Relaxed point defects in Se2In3Te (P63cm)

Each is one defect in a periodic cell, named by the atoms that it adds and removes. Nearby atoms may have rearranged, and its site needn't be the most stable one. Unless it was free, the lattice is the bulk crystal's, which may come from another functional.

In in place of one Se atom (In37Se23Te12, charge +3), relaxed in r2SCAN+rVV10:
72
Lattice="10.7163 6.187 0 0 12.3741 0 0 0 17.1625" pbc="T T T"
Se 4.776 4.1 0
Se 1.181 6.176 0.001
Se 4.767 8.237 0.008
Se 8.322 10.319 0.054
Se 4.784 12.354 0.057
Se 8.333 14.424 0.066
In 9.548 8.208 1.097
In 2.346 12.364 1.095
In 9.553 16.531 1.121
In 2.401 4.139 1.206
In 5.93 6.174 1.226
In 2.394 8.216 1.224
In 5.94 10.273 1.269
In 9.551 12.37 1.262
In 5.945 14.446 1.266
In 9.456 8.347 3.901
In 2.52 12.356 3.899
In 9.481 16.412 3.938
In 2.424 4.19 3.985
In 5.877 6.166 4.011
In 2.408 8.177 4.011
In 9.437 12.363 4.048
In 5.993 10.362 4.054
In 5.998 14.342 4.052
Se 3.569 6.18 5.293
Se 7.144 12.357 5.35
Te 3.518 2.053 5.499
Te 0.026 4.069 5.495
Te 7.166 8.201 5.504
Te 0.002 8.266 5.517
Te 3.537 10.303 5.51
Te 7.166 16.505 5.515
In 0.035 12.37 6.574
Se 2.382 4.121 8.543
Se 5.971 6.181 8.541
Se 9.592 8.121 8.514
Se 5.938 10.276 8.453
Se 2.253 12.358 8.53
Se 9.546 12.368 8.468
Se 5.947 14.441 8.483
Se 2.367 8.268 8.554
Se 9.577 16.572 8.578
In 8.317 10.32 9.654
In 4.8 12.35 9.672
In 8.317 14.385 9.695
In 1.218 2.103 9.842
In 4.767 4.117 9.758
In 1.189 6.183 9.759
In 4.757 8.232 9.751
In 8.284 6.171 9.868
In 1.205 10.259 9.89
In 4.734 4.212 12.537
In 1.25 6.223 12.541
In 4.728 8.227 12.537
In 8.338 10.302 12.46
In 4.74 12.384 12.476
In 8.332 14.463 12.486
In 1.155 2.042 12.616
In 8.385 6.23 12.646
In 1.169 10.393 12.67
Se 7.141 12.374 13.564
Se 3.57 6.214 13.791
Se 10.713 6.226 13.873
Te 3.597 2.076 13.991
Te 7.136 4.121 14.014
Te 7.12 8.314 14.032
Te 3.615 10.339 14.042
Te 10.687 10.36 13.998
Te 10.685 14.436 14.026
Se 1.207 2.073 17.119
Se 8.308 6.173 17.129
Se 1.205 10.276 17.123

In in place of one Se atom (In37Se23Te12, charge -1), loosely relaxed in r2SCAN+rVV10:
72
Lattice="10.7163 6.187 0 0 12.3741 0 0 0 17.1625" pbc="T T T"
Se 1.157 1.982 0.039
In 5.98 10.34 1.12
In 9.542 16.522 1.112
In 2.356 4.07 1.168
In 5.958 6.181 1.214
In 2.38 8.245 1.222
In 9.524 12.365 1.185
In 5.954 14.426 1.181
In 9.469 8.239 1.31
In 2.414 12.31 1.302
In 2.329 4.02 3.94
In 6.008 10.382 3.896
In 9.835 17.004 3.852
In 5.815 6.15 4.009
In 2.436 8.098 4.017
In 9.467 12.355 3.974
In 5.979 14.362 3.971
In 9.4 7.704 4.103
In 1.99 11.944 4.091
Se 3.485 6.009 5.25
Se 7.148 12.366 5.233
Te 10.608 10.125 5.329
Te 3.46 14.224 5.319
Te 10.675 14.542 5.329
Te 7.275 16.51 5.331
Te 6.964 8.267 5.459
Te 3.702 10.147 5.469
In 0.068 0.088 6.443
Se 2.389 4.136 8.548
Se 9.546 12.408 8.535
Se 5.97 14.472 8.538
Se 5.969 6.206 8.552
Se 2.384 8.271 8.559
Se 9.53 8.298 8.603
Se 5.983 10.353 8.594
Se 2.432 12.404 8.615
Se 9.559 16.556 8.569
In 1.214 2.101 9.817
In 4.769 4.142 9.775
In 1.198 6.197 9.778
In 8.327 6.217 9.81
In 4.773 8.269 9.766
In 1.222 10.322 9.813
In 8.349 10.394 9.83
In 4.838 12.423 9.832
In 8.335 14.44 9.765
In 1.17 2.056 12.597
In 4.733 4.206 12.562
In 1.25 6.217 12.566
In 8.393 6.242 12.59
In 4.745 8.248 12.55
In 1.182 10.398 12.594
In 8.315 10.435 12.622
In 4.856 12.433 12.62
In 8.314 14.428 12.558
Se 0.006 0.034 13.832
Se 3.583 6.232 13.805
Se 7.171 12.451 13.889
Te 7.146 4.164 14.022
Te 0.004 8.282 14.029
Te 7.137 8.299 14.043
Te 3.597 10.347 14.041
Te 3.573 2.114 14.062
Te 0.023 4.164 14.066
Se 4.753 4.119 17.14
Se 1.2 6.17 17.146
Se 8.284 6.199 17.083
Se 1.233 10.265 17.084
Se 8.359 10.315 17.101
Se 4.769 12.386 17.098
Se 8.328 14.414 17.12
Se 4.762 8.242 17.153

In in place of one Se atom (In37Se23Te12, charge -3), loosely relaxed in r2SCAN+rVV10:
72
Lattice="10.7163 6.187 0 0 12.3741 0 0 0 17.1625" pbc="T T T"
Se 4.743 4.23 0.024
Se 1.17 6.156 0.032
Se 1.131 2.063 0.085
Se 8.331 6.161 0.119
Se 4.739 8.131 0.052
Se 1.137 10.24 0.065
Se 8.4 10.223 0.086
Se 8.453 14.479 0.068
In 5.802 10.487 1.002
In 2.669 12.334 1.027
In 5.875 14.299 0.997
In 2.381 4.101 1.222
In 2.372 8.213 1.235
In 9.502 12.342 1.232
In 5.939 6.178 1.328
In 9.547 8.221 1.343
In 9.558 16.5 1.345
In 5.994 10.304 3.832
In 6.018 14.418 3.831
In 2.237 12.328 3.853
In 2.423 4.118 4.005
In 2.414 8.172 4.021
In 9.42 12.319 4.011
In 5.895 6.15 4.111
In 9.539 8.089 4.125
In 9.543 16.556 4.13
Se 7.083 12.366 5.193
Se 3.535 6.144 5.307
Te 3.58 10.301 5.411
Se 0.025 12.323 5.428
Te 3.6 14.362 5.38
Te 0.008 4.089 5.471
Te 7.105 8.247 5.536
Te 10.704 14.366 5.482
Te 7.126 16.451 5.562
Se 5.985 6.186 8.472
Se 2.391 8.254 8.534
Se 2.413 12.4 8.549
Se 9.551 16.522 8.527
Se 2.392 4.142 8.558
Se 9.535 8.294 8.58
Se 5.968 10.352 8.55
Se 9.526 12.385 8.572
Se 5.949 14.409 8.551
In 4.793 4.14 9.738
In 8.342 6.195 9.725
In 4.792 8.235 9.732
In 1.209 2.073 9.78
In 1.202 6.205 9.774
In 1.215 10.326 9.756
In 8.323 10.345 9.823
In 4.771 12.368 9.788
In 8.338 14.462 9.766
In 4.706 4.203 12.524
In 8.373 6.222 12.508
In 4.631 8.31 12.522
In 1.24 10.348 12.546
In 1.171 2.074 12.566
In 1.222 6.206 12.558
In 8.253 10.453 12.616
In 4.78 12.429 12.584
In 8.289 14.374 12.554
Se 10.713 6.2 13.733
Se 3.564 6.227 13.767
Se 7.067 12.44 13.939
Te 7.137 4.161 13.982
Te 7.094 8.26 13.973
Te 10.706 14.468 14.009
Te 3.556 2.123 14.089
Te 10.687 10.345 14.051
Te 3.589 10.408 14.164
In 4.846 12.405 16.379

In in place of one Se atom (In37Se23Te12, charge +2, atomic moments summing to 0.6 μB), loosely relaxed in r2SCAN+rVV10:
72
Lattice="10.7163 6.187 0 0 12.3741 0 0 0 17.1625" pbc="T T T"
Se 8.36 10.263 0.01
Se 4.821 12.306 0.007
In 9.592 8.144 1.032
In 2.398 12.286 1.101
In 9.6 16.437 1.079
In 2.431 4.088 1.158
In 5.979 6.133 1.184
In 2.437 8.161 1.207
In 5.977 10.229 1.22
In 9.584 12.324 1.201
In 5.985 14.392 1.212
In 9.526 8.234 3.841
In 2.458 4.104 3.939
In 2.086 12.183 3.911
In 9.811 16.621 3.891
In 5.943 6.104 3.968
In 2.477 8.076 4.001
In 5.992 10.325 4.006
In 9.462 12.341 3.986
In 6.024 14.299 3.996
Se 3.64 6.067 5.259
Se 7.173 12.31 5.288
Te 0.044 4.02 5.43
Te 0.041 8.233 5.434
Te 7.212 8.165 5.445
Te 3.545 10.259 5.439
Te 3.485 14.271 5.356
Te 7.336 16.463 5.369
In 10.668 6.4 6.671
Se 2.351 4.167 8.548
Se 5.945 6.234 8.536
Se 5.917 10.348 8.493
Se 9.505 12.434 8.498
Se 5.918 14.505 8.478
Se 2.341 8.313 8.561
Se 9.524 8.265 8.645
Se 2.279 12.433 8.586
Se 9.522 16.605 8.596
In 4.789 12.433 9.717
In 8.272 14.45 9.727
In 4.738 4.174 9.757
In 1.156 6.232 9.765
In 4.734 8.287 9.753
In 8.262 10.439 9.76
In 1.205 2.167 9.887
In 8.246 6.219 9.881
In 1.172 10.324 9.865
In 4.708 4.244 12.542
In 1.222 6.253 12.548
In 4.704 8.261 12.538
In 4.761 12.435 12.522
In 8.283 14.474 12.521
In 1.143 10.429 12.639
In 8.283 10.401 12.559
In 1.135 2.082 12.655
In 8.364 6.267 12.655
Se 7.106 12.444 13.731
Se 3.545 6.251 13.794
Se 10.694 6.249 13.88
Te 3.579 2.12 14.023
Te 7.108 4.166 14.022
Te 7.086 8.338 14.047
Te 3.581 10.375 14.027
Te 10.672 10.404 14.036
Te 10.666 14.482 14.016
Se 1.26 2.007 17.08
Se 4.811 4.063 17.126
Se 1.223 6.132 17.119
Se 8.35 6.105 17.077
Se 4.801 8.189 17.13
Se 1.265 10.199 17.07
Se 8.354 14.354 17.145

In in place of one Se atom (In37Se23Te12, charge -2, atomic moments summing to 0.5 μB), loosely relaxed in r2SCAN+rVV10:
72
Lattice="10.7163 6.187 0 0 12.3741 0 0 0 17.1625" pbc="T T T"
Se 1.161 1.988 0.041
In 5.977 10.335 1.11
In 2.355 4.07 1.185
In 5.97 6.172 1.217
In 2.372 8.253 1.218
In 9.51 12.372 1.157
In 5.966 14.412 1.15
In 9.524 16.489 1.207
In 2.404 12.324 1.343
In 9.494 8.216 1.357
In 6 10.37 3.883
In 9.486 12.371 3.941
In 5.99 14.369 3.936
In 2.336 4.034 3.96
In 5.834 6.139 4.01
In 2.416 8.131 4.012
In 9.785 16.971 3.971
In 9.496 7.715 4.163
In 1.961 12.06 4.152
Se 3.492 6.051 5.226
Se 7.155 12.362 5.184
Te 10.617 10.21 5.334
Te 3.546 14.286 5.325
Te 10.669 14.498 5.349
Te 6.99 8.266 5.428
Te 3.69 10.181 5.444
Te 7.206 16.471 5.363
In 0.081 0.099 6.396
Se 9.596 16.608 8.446
Se 2.388 4.147 8.556
Se 5.969 6.206 8.552
Se 2.388 8.268 8.557
Se 9.534 8.308 8.574
Se 5.982 10.356 8.602
Se 2.443 12.409 8.598
Se 9.53 12.409 8.561
Se 5.972 14.458 8.565
In 1.208 2.095 9.791
In 4.774 4.137 9.772
In 1.183 6.204 9.779
In 8.357 6.207 9.762
In 4.776 8.271 9.764
In 1.204 10.339 9.767
In 8.352 10.391 9.841
In 4.837 12.424 9.849
In 8.371 14.516 9.767
In 8.399 6.202 12.55
In 4.744 8.24 12.548
In 1.162 2.054 12.574
In 4.744 4.202 12.56
In 1.24 6.224 12.569
In 1.152 10.381 12.554
In 8.291 10.44 12.638
In 4.87 12.42 12.64
In 8.271 14.339 12.571
Se 0.004 0.027 13.808
Se 3.58 6.223 13.799
Te 7.155 4.145 14.015
Te 7.144 8.258 14.022
Te 3.564 10.333 14.02
Se 7.134 12.393 13.994
Te 10.703 14.471 14.03
Te 3.561 2.112 14.05
Te 0.02 4.157 14.058
Se 4.75 4.117 17.14
Se 1.203 6.168 17.144
Se 8.308 6.183 17.121
Se 1.209 10.284 17.125
Se 8.37 10.277 17.119
Se 4.75 12.373 17.092
Se 8.328 14.415 17.079
Se 4.76 8.229 17.154

Te in place of one In atom (In35Se24Te13, charge +1), relaxed in r2SCAN+rVV10:
72
Lattice="10.7163 6.187 0 0 12.3741 0 0 0 17.1625" pbc="T T T"
Se 1.204 10.346 0.118
Se 4.689 12.365 0.076
Se 1.177 2.051 0.181
In 6.059 14.439 1.048
In 9.446 16.397 1.112
In 5.961 6.156 1.239
In 2.419 8.217 1.205
In 5.977 10.282 1.153
In 9.58 12.307 1.183
In 2.448 4.162 1.253
In 9.44 8.207 1.262
In 2.365 12.386 1.355
In 6.297 14.374 3.795
In 5.998 10.457 3.913
In 9.314 16.244 3.873
In 2.535 4.215 4.026
In 5.858 6.186 4.04
In 9.354 8.084 4.039
In 2.344 8.248 3.979
In 9.617 12.175 3.982
Te 2.035 12.683 4.303
Se 7.268 12.365 5.195
Se 10.103 5.881 5.283
Se 3.53 6.302 5.306
Te 0.113 3.879 5.45
Te 3.502 10.525 5.381
Te 4.049 14.613 5.376
Te 6.941 8.351 5.51
Te 10.674 14.341 5.456
Te 7.039 4.125 5.574
Se 2.398 8.282 8.54
Se 9.521 8.25 8.549
Se 2.391 12.412 8.54
Se 9.546 12.37 8.547
Se 2.404 4.133 8.559
Se 5.965 6.189 8.566
Se 5.938 10.337 8.572
Se 5.987 14.433 8.618
Se 9.546 16.477 8.586
In 1.185 2.078 9.77
In 4.774 4.128 9.798
In 1.213 6.2 9.764
In 8.351 6.176 9.777
In 4.766 8.252 9.777
In 1.215 10.338 9.78
In 8.338 10.316 9.771
In 4.756 12.385 9.809
In 8.373 14.41 9.816
In 1.17 2.044 12.554
In 4.741 4.206 12.579
In 1.275 6.232 12.555
In 8.412 6.214 12.56
In 4.744 8.232 12.561
In 1.198 10.411 12.564
In 8.31 10.391 12.557
In 4.823 12.409 12.592
In 8.332 14.405 12.594
Se 0.015 0.034 13.82
Se 3.588 6.222 13.825
Se 7.155 12.391 13.834
Te 3.567 2.097 14.045
Te 0.015 4.163 14.011
Te 7.161 4.153 14.027
Te 0.041 8.296 14.028
Te 7.155 8.275 14.017
Te 3.595 10.333 14.05
Se 8.409 14.302 16.987
Se 4.786 4.121 17.115
Se 8.316 6.142 17.137
Se 1.25 6.164 17.127
Se 4.783 8.215 17.148
Se 8.35 10.263 17.117

Te in place of one In atom (In35Se24Te13, charge +3), relaxed in r2SCAN+rVV10:
72
Lattice="10.7163 6.187 0 0 12.3741 0 0 0 17.1625" pbc="T T T"
Se 8.368 10.263 0.015
Se 8.342 14.337 0.042
Se 1.173 2.088 0.11
Se 4.79 4.066 0.059
Se 1.245 6.071 0.104
Se 4.86 12.321 0.057
In 2.369 12.27 0.73
In 2.458 8.149 1.23
In 6.01 10.202 1.232
In 9.492 16.44 1.186
In 5.978 6.14 1.255
In 9.462 8.184 1.258
In 9.559 12.301 1.286
In 5.998 14.43 1.299
In 2.488 4.087 1.387
In 5.919 6.157 4.044
In 2.405 8.124 4.014
In 9.511 8.251 4.042
In 6.121 10.355 4.008
Te 2.327 12.403 4.042
In 9.567 16.408 3.963
In 9.554 12.292 4.072
In 6.102 14.343 4.088
In 2.509 4.135 4.195
Se 0.051 12.311 5.262
Se 7.229 12.323 5.35
Se 3.627 6.214 5.368
Te 0.041 8.213 5.52
Te 3.598 10.359 5.486
Te 7.218 16.499 5.527
Te 0.069 4.034 5.581
Te 7.124 8.222 5.561
Te 3.754 14.362 5.767
Se 2.371 4.156 8.55
Se 2.382 8.308 8.507
Se 9.496 8.262 8.526
Se 5.887 10.354 8.505
Se 2.302 12.406 8.517
Se 9.489 12.401 8.475
Se 5.807 14.527 8.472
Se 9.501 16.562 8.512
Se 5.932 6.225 8.554
In 8.281 14.471 9.626
In 1.152 6.244 9.704
In 8.289 10.335 9.709
In 4.678 12.402 9.72
In 1.145 2.091 9.766
In 4.715 4.207 9.802
In 8.308 6.221 9.784
In 4.739 8.287 9.764
In 1.156 10.334 9.752
In 1.134 2.077 12.546
In 1.229 6.244 12.5
In 4.73 8.258 12.543
In 1.133 10.429 12.532
In 8.277 10.399 12.5
In 4.778 12.449 12.513
In 8.236 14.445 12.454
In 4.705 4.244 12.587
In 8.39 6.254 12.566
Se 7.114 12.431 13.717
Se 10.713 6.246 13.811
Se 3.528 6.264 13.781
Te 10.648 14.484 13.927
Te 3.542 2.115 14.007
Te 7.14 4.161 13.982
Te 7.129 8.314 14.011
Te 3.553 10.377 13.977
Te 10.681 10.387 13.971
Se 1.16 10.134 17.102
Se 8.338 6.133 17.156
Se 4.804 8.186 17.158

Te in place of one In atom (In35Se24Te13, charge -1), loosely relaxed in r2SCAN+rVV10:
72
Lattice="10.7163 6.187 0 0 12.3741 0 0 0 17.1625" pbc="T T T"
Se 1.237 10.384 0.043
Se 8.415 6.227 0.073
Se 1.265 6.369 0.054
Se 4.802 8.32 0.058
Se 8.393 10.331 0.143
Se 8.516 14.58 0.098
In 2.605 12.638 0.578
In 2.416 4.22 1.113
In 6.066 14.495 1.101
In 6.005 6.24 1.232
In 5.964 10.396 1.314
In 9.603 12.441 1.266
In 9.643 8.253 1.357
In 2.481 8.399 1.393
In 9.641 16.661 1.449
Te 2.198 12.275 3.226
In 2.355 4.1 3.885
In 5.973 14.264 3.86
In 5.871 6.146 4.006
In 9.488 12.331 4.03
In 5.777 10.368 4.112
In 9.683 7.979 4.153
In 2.479 8.284 4.205
In 9.556 16.634 4.274
Te 3.378 14.039 5.018
Se 3.541 6.037 5.222
Se 7.141 12.356 5.229
Te 7.134 8.236 5.36
Te 6.956 16.363 5.445
Te 0.036 4.071 5.456
Te 10.696 14.381 5.516
Se 10.429 6.133 5.791
Te 3.664 10.117 5.881
Se 5.935 6.158 8.529
Se 2.375 4.078 8.569
Se 2.345 8.204 8.573
Se 9.491 8.256 8.576
Se 5.972 10.288 8.575
Se 9.5 12.345 8.58
Se 2.363 12.367 8.588
Se 5.897 14.396 8.559
Se 9.478 16.444 8.586
In 4.747 8.219 9.736
In 1.149 2.039 9.795
In 4.75 4.104 9.779
In 1.163 6.141 9.787
In 8.311 6.168 9.754
In 1.158 10.285 9.766
In 8.321 10.301 9.83
In 4.745 12.324 9.796
In 8.281 14.386 9.788
In 8.375 6.213 12.547
In 4.733 8.205 12.528
In 1.142 10.372 12.545
In 1.12 2.052 12.574
In 4.742 4.207 12.559
In 1.225 6.194 12.566
In 8.309 10.373 12.597
In 4.826 12.366 12.572
In 8.286 14.393 12.567
Se 3.56 6.207 13.806
Se 10.702 6.196 13.809
Se 7.144 12.386 13.84
Te 3.562 2.079 13.986
Te 7.146 4.143 14.03
Te 7.119 8.255 14.043
Te 3.552 10.303 14.012
Te 10.699 14.452 14.022
Te 10.705 10.348 14.073
Se 1.128 2.277 16.935
Se 5.066 12.407 16.894
Se 4.82 4.183 17.104

Te in place of one In atom (In35Se24Te13, charge -3), relaxed in r2SCAN+rVV10:
72
Lattice="10.7163 6.187 0 0 12.3741 0 0 0 17.1625" pbc="T T T"
Se 1.251 6.149 0.124
Se 8.35 10.249 0.107
Se 8.34 14.472 0.142
In 2.361 3.867 1.143
In 9.766 8.165 1.134
In 2.35 8.386 1.112
In 5.847 10.451 1.064
In 5.812 14.259 1.111
In 9.772 16.537 1.127
In 5.983 6.161 1.15
In 9.541 12.357 1.186
Te 2.329 12.678 2.127
In 2.437 4.01 3.924
In 5.892 6.151 3.919
In 9.677 8.091 3.924
In 2.431 8.27 3.908
In 5.855 10.402 3.868
In 5.828 14.299 3.908
In 9.673 16.624 3.921
In 9.444 12.342 3.959
In 2.273 12.37 4.75
Se 3.543 6.168 5.1
Se 7.101 12.347 5.197
Te 7.143 8.269 5.275
Te 7.179 16.424 5.274
Te 0.018 4.084 5.408
Te 0.007 8.244 5.391
Se 10.481 6.178 5.592
Te 3.68 10.122 5.691
Te 3.686 2.233 5.768
Se 5.954 6.188 8.514
Se 5.958 10.308 8.547
Se 9.52 12.379 8.528
Se 2.349 4.151 8.617
Se 2.356 8.26 8.589
Se 9.52 8.258 8.552
Se 5.974 14.429 8.578
Se 9.53 16.492 8.574
Se 2.362 12.386 8.656
In 1.147 2.092 9.836
In 4.767 4.131 9.763
In 1.15 6.209 9.815
In 8.328 6.189 9.762
In 4.762 8.239 9.755
In 1.162 10.297 9.848
In 8.333 10.323 9.771
In 4.789 12.359 9.804
In 8.345 14.423 9.784
In 4.732 4.194 12.544
In 4.72 8.228 12.54
In 8.362 10.412 12.54
In 1.129 2.076 12.622
In 1.151 6.22 12.586
In 8.38 6.217 12.554
In 1.138 10.353 12.637
In 4.834 12.387 12.586
In 8.339 14.386 12.55
Se 3.539 6.207 13.764
Se 10.69 6.211 13.832
Se 7.166 12.391 13.804
Te 3.575 2.091 14.021
Te 7.146 4.137 14.004
Te 7.137 8.299 13.993
Te 3.581 10.321 14.044
Te 10.696 10.354 14.119
Te 10.673 14.452 14.111
Se 1.078 2.274 16.727
Se 5.036 12.361 16.724
Se 1.167 10.15 16.839
Se 4.77 4.082 17.132
Se 8.39 6.157 17.143
Se 4.777 8.229 17.13

Te in place of one In atom (In35Se24Te13, charge +2, atomic moments summing to 0.6 μB), relaxed in r2SCAN+rVV10:
72
Lattice="10.7163 6.187 0 0 12.3741 0 0 0 17.1625" pbc="T T T"
Se 4.823 4.053 0.018
Se 1.283 6.064 0.034
Se 4.804 12.314 0.064
Se 1.226 2.019 0.154
In 2.399 12.257 1.102
In 9.5 16.373 1.117
In 6.012 6.113 1.235
In 2.465 8.143 1.196
In 9.494 8.159 1.236
In 6.035 10.212 1.169
In 9.6 12.266 1.219
In 6.058 14.396 1.206
In 2.504 4.076 1.337
In 6.096 10.397 3.939
In 9.469 16.29 3.888
In 5.922 6.159 4.031
In 2.407 8.173 3.973
In 9.449 8.176 4.024
In 9.608 12.218 4.016
In 6.184 14.344 3.984
In 2.556 4.163 4.132
Te 2.176 12.542 4.139
Se 10.468 18.349 5.23
Se 3.617 6.261 5.331
Se 7.279 12.323 5.277
Te 3.566 10.448 5.396
Te 0.107 3.946 5.521
Te 0.039 8.164 5.475
Te 7.05 8.279 5.534
Te 7.188 16.494 5.537
Te 3.926 14.52 5.647
Se 2.354 8.325 8.532
Se 9.479 8.281 8.538
Se 5.881 10.368 8.536
Se 2.323 12.436 8.517
Se 9.49 12.414 8.518
Se 2.353 4.181 8.564
Se 5.916 6.232 8.561
Se 5.895 14.51 8.585
Se 9.5 16.554 8.561
In 1.151 6.254 9.748
In 8.282 10.352 9.736
In 8.321 14.471 9.744
In 1.138 2.109 9.761
In 4.709 4.201 9.811
In 8.294 6.231 9.786
In 4.719 8.294 9.77
In 1.163 10.372 9.773
In 4.689 12.417 9.761
In 1.115 2.08 12.543
In 1.218 6.263 12.539
In 8.264 10.411 12.526
In 8.267 14.451 12.545
In 4.685 4.25 12.594
In 8.364 6.255 12.569
In 4.698 8.262 12.554
In 1.131 10.442 12.559
In 4.775 12.452 12.55
Se 3.523 6.267 13.818
Se 10.687 6.259 13.817
Se 7.108 12.431 13.773
Te 3.516 2.123 14.02
Te 7.115 4.177 14.012
Te 7.105 8.316 14.015
Te 3.545 10.381 14.011
Te 10.675 10.386 13.99
Te 10.679 14.505 14.005
Se 8.365 6.105 17.127
Se 4.827 8.165 17.145
Se 8.399 10.226 17.126
Se 8.385 14.275 17.088
Se 1.215 10.198 17.16

Te in place of one In atom (In35Se24Te13, charge -2, atomic moments summing to 0.6 μB), loosely relaxed in r2SCAN+rVV10:
72
Lattice="10.7163 6.187 0 0 12.3741 0 0 0 17.1625" pbc="T T T"
Se 1.255 6.219 0.052
Se 8.383 10.27 0.076
Se 8.384 14.479 0.069
In 2.386 4.031 1.092
In 5.906 10.468 1.052
In 5.902 14.316 1.061
In 6.028 6.191 1.165
In 9.774 8.178 1.167
In 2.43 8.307 1.206
In 9.553 12.374 1.174
In 9.693 16.547 1.22
Te 1.894 12.422 1.882
In 2.416 4.033 3.887
In 5.911 6.145 3.935
In 5.924 10.387 3.854
In 5.905 14.297 3.861
In 9.615 8.134 3.953
In 2.449 8.19 3.988
In 9.484 12.352 3.95
In 9.585 16.587 4
In 2.182 12.209 4.549
Se 3.568 6.09 5.142
Se 7.142 12.349 5.176
Te 7.124 8.266 5.329
Te 0.032 4.102 5.412
Te 0.016 8.236 5.43
Te 7.104 16.403 5.352
Te 3.607 14.437 5.536
Se 10.462 6.185 5.561
Te 3.7 10.135 5.627
Se 5.953 6.189 8.534
Se 2.364 4.137 8.601
Se 2.364 8.253 8.583
Se 9.518 8.266 8.574
Se 5.956 10.309 8.567
Se 2.373 12.384 8.619
Se 9.518 12.382 8.551
Se 5.957 14.434 8.58
Se 9.517 16.492 8.591
In 1.164 2.078 9.822
In 4.763 4.133 9.78
In 1.164 6.198 9.808
In 8.325 6.194 9.781
In 4.759 8.238 9.771
In 1.173 10.306 9.82
In 8.327 10.327 9.791
In 4.778 12.364 9.808
In 8.33 14.422 9.8
In 1.147 2.07 12.608
In 4.732 4.202 12.563
In 1.203 6.227 12.585
In 8.384 6.227 12.57
In 4.725 8.235 12.557
In 1.159 10.38 12.607
In 8.329 10.415 12.56
In 4.845 12.397 12.594
In 8.32 14.412 12.578
Se 3.56 6.218 13.799
Se 10.707 6.219 13.83
Se 7.17 12.407 13.834
Te 3.58 2.093 14.026
Te 7.141 4.157 14.028
Te 7.135 8.295 14.021
Te 3.58 10.335 14.044
Te 10.697 10.364 14.077
Te 10.699 14.47 14.079
Se 1.114 2.342 16.779
Se 4.964 12.393 16.812
Se 1.211 10.175 17.029
Se 4.812 4.138 17.123
Se 8.425 6.174 17.15
Se 4.806 8.246 17.15

Te in place of one Se atom (In36Se23Te13, charge -2), relaxed in r2SCAN+rVV10:
72
Lattice="10.7163 6.187 0 0 12.3741 0 0 0 17.1625" pbc="T T T"
Se 8.328 14.564 0.011
Se 1.17 6.366 0.073
Se 4.737 8.32 0.064
Se 8.175 10.456 0.056
In 2.343 4.218 1.111
In 9.561 8.414 1.113
In 5.982 6.278 1.221
In 9.469 12.481 1.212
In 5.94 14.563 1.214
In 9.571 16.616 1.213
In 2.374 8.451 1.331
In 1.976 12.714 1.267
In 5.797 10.406 1.372
In 2.483 4.022 3.889
In 9.84 8.052 3.871
In 2.619 11.893 3.924
In 5.988 6.13 4.001
In 9.501 12.334 3.986
In 6.007 14.335 3.993
In 9.656 16.558 4.004
In 2.529 8.205 4.12
In 5.998 10.239 4.15
Se 3.64 6.045 5.194
Se 0.192 12.284 5.264
Se 7.19 12.34 5.262
Te 0.086 4.074 5.381
Te 7.404 8.116 5.392
Te 3.581 14.294 5.38
Te 7.223 16.427 5.45
Te 0.034 8.204 5.459
Te 3.792 10.006 5.889
Se 5.958 6.147 8.495
Se 5.954 10.263 8.54
Se 9.526 12.348 8.531
Se 5.949 14.384 8.529
Se 2.363 4.094 8.567
Se 2.348 8.2 8.575
Se 9.523 8.241 8.566
Se 2.355 12.369 8.587
Se 9.521 16.471 8.558
In 4.76 4.09 9.728
In 4.753 8.189 9.718
In 1.157 2.06 9.814
In 1.152 6.146 9.802
In 8.327 6.171 9.75
In 1.173 10.286 9.779
In 8.313 10.32 9.793
In 4.757 12.328 9.767
In 8.319 14.394 9.759
In 4.746 4.176 12.51
In 8.378 6.201 12.541
In 4.73 8.183 12.502
In 8.302 14.384 12.549
In 1.121 2.059 12.597
In 1.204 6.169 12.582
In 1.138 10.352 12.56
In 8.356 10.385 12.567
In 4.831 12.352 12.55
Se 3.571 6.177 13.772
Se 10.699 6.186 13.808
Se 7.144 12.385 13.825
Te 3.583 2.075 13.975
Te 7.137 4.136 14.004
Te 7.12 8.262 13.995
Te 3.562 10.277 13.992
Te 10.693 14.438 14.042
Te 10.704 10.337 14.132
Se 1.055 2.427 16.809
Te 4.626 12.468 17.029
Se 4.777 4.252 17.126
Se 8.355 6.278 17.135
Se 1.169 10.358 17.118

Se in place of one In atom (In35Se25Te12, charge +1), loosely relaxed in r2SCAN+rVV10:
72
Lattice="10.7163 6.187 0 0 12.3741 0 0 0 17.1625" pbc="T T T"
Se 4.685 12.355 0.142
Se 1.195 2.024 0.241
Se 1.215 10.348 0.165
In 6.056 14.445 1.094
In 9.442 16.412 1.135
In 5.957 6.158 1.224
In 2.42 8.195 1.213
In 5.997 10.263 1.168
In 9.567 12.323 1.18
In 2.443 4.171 1.264
In 9.432 8.22 1.269
In 2.372 12.367 1.429
In 6.235 14.362 3.843
In 6.035 10.4 3.931
In 9.362 16.316 3.895
In 2.485 4.195 4.035
In 5.856 6.173 4.021
In 9.395 8.121 4.044
In 2.346 8.207 3.986
In 9.586 12.228 3.977
Se 2.157 12.531 4.251
Se 7.246 12.351 5.209
Se 10.344 18.319 5.201
Se 3.542 6.263 5.312
Te 3.507 10.51 5.337
Te 3.909 14.501 5.344
Te 0.068 3.95 5.466
Te 7.063 4.113 5.536
Te 6.978 8.291 5.53
Te 10.678 14.369 5.459
Se 2.397 8.287 8.536
Se 9.522 8.254 8.549
Se 2.387 12.41 8.527
Se 9.537 12.38 8.545
Se 2.401 4.136 8.556
Se 5.959 6.194 8.572
Se 5.933 10.339 8.56
Se 5.968 14.443 8.594
Se 9.539 16.496 8.572
In 1.189 2.074 9.764
In 4.767 4.132 9.798
In 1.207 6.205 9.757
In 8.346 6.185 9.78
In 4.763 8.259 9.777
In 1.208 10.344 9.771
In 8.332 10.319 9.762
In 4.748 12.39 9.794
In 8.357 14.427 9.793
In 1.171 2.045 12.549
In 1.27 6.24 12.548
In 8.305 10.395 12.549
In 4.734 4.209 12.58
In 8.409 6.221 12.562
In 4.737 8.242 12.56
In 1.189 10.417 12.557
In 4.819 12.417 12.579
In 8.322 14.419 12.573
Se 0.013 0.04 13.819
Se 3.58 6.229 13.82
Se 7.152 12.402 13.816
Te 3.564 2.098 14.046
Te 0.013 4.166 14
Te 7.155 4.159 14.023
Te 0.028 8.303 14.017
Te 7.149 8.282 14.014
Te 3.587 10.346 14.043
Se 8.394 14.325 17.003
Se 4.78 4.109 17.128
Se 1.237 6.158 17.123
Se 8.32 6.154 17.139
Se 4.779 8.217 17.146
Se 8.355 10.272 17.106
